Relaxed surfaces of ScAsS (Pnma)

Miller indices refer to the conventional cell with roughly a = 16.1 Å, b = 3.7 Å, c = 3.7 Å. A slab's termination, or an adsorbate's site, needn't be the most stable one. Unless it was free, the lattice is the bulk crystal's, which may come from another functional.

A (100) slab (4 As, 4 S and 4 Sc atoms), relaxed in r2SCAN+rVV10:
12
Lattice="3.6625 0 0 0 3.6692 0 0 0 28.9971" pbc="T T F"
S 0.916 2.781 7.368
Sc 2.747 0.962 8.161
As 0.916 0.87 10.483
As 2.747 2.805 10.468
Sc 0.916 2.708 12.823
S 2.747 0.882 13.503
S 0.916 2.717 15.494
Sc 2.747 0.873 16.174
As 0.916 0.97 18.529
As 2.747 2.704 18.514
Sc 0.916 2.796 20.836
S 2.747 0.947 21.629

A (211) slab (20 As, 20 S and 20 Sc atoms), relaxed in r2SCAN+rVV10:
60
Lattice="5.1843 0 0 -0.0095 16.9041 0 0 0 25.8564" pbc="T T F"
S 3.902 2.003 7.598
S 1.306 10.49 7.639
Sc 1.311 1.427 7.849
Sc 3.898 9.878 7.89
As 0.088 15.641 7.936
As 2.522 15.647 7.939
As 0.107 7.241 7.956
As 2.504 7.243 7.958
S 1.31 3.923 8.293
S 3.897 12.361 8.371
Sc 3.901 4.477 8.589
Sc 1.304 12.945 8.646
Sc 3.902 0.603 9.938
Sc 1.306 9.039 9.983
S 1.31 1.256 10.267
As 2.669 6.456 10.339
As 5.129 6.455 10.338
S 3.898 9.687 10.316
As 2.666 14.932 10.361
As 5.124 14.933 10.363
S 3.901 3.171 10.757
S 1.305 11.611 10.806
Sc 1.308 3.84 10.932
Sc 3.897 12.262 11.006
Sc 1.302 16.729 12.417
Sc 3.899 8.242 12.472
S 3.903 0.503 12.594
S 1.306 8.927 12.637
As 0.099 5.669 12.927
As 2.516 5.67 12.929
As 0.094 14.121 12.928
As 2.512 14.122 12.928
S 1.31 2.412 13.22
S 3.897 10.836 13.262
Sc 3.902 3.098 13.384
Sc 1.305 11.514 13.44
Sc 1.308 7.5 14.924
Sc 3.894 15.981 14.85
S 3.899 8.168 15.099
S 1.302 16.632 15.051
S 3.903 1.652 15.54
As 2.671 4.884 15.518
As 5.132 4.883 15.517
As 2.666 13.311 15.493
As 5.125 13.311 15.496
S 1.306 10.083 15.589
Sc 1.31 2.301 15.873
Sc 3.898 10.736 15.919
Sc 1.303 15.298 17.21
Sc 3.899 6.862 17.267
S 3.894 15.883 17.485
S 1.306 7.416 17.563
As 0.112 4.097 17.899
As 2.509 4.098 17.901
As 0.084 12.597 17.917
As 2.518 12.603 17.92
Sc 3.902 1.461 17.966
Sc 1.305 9.913 18.007
S 1.31 0.849 18.217
S 3.898 9.336 18.258
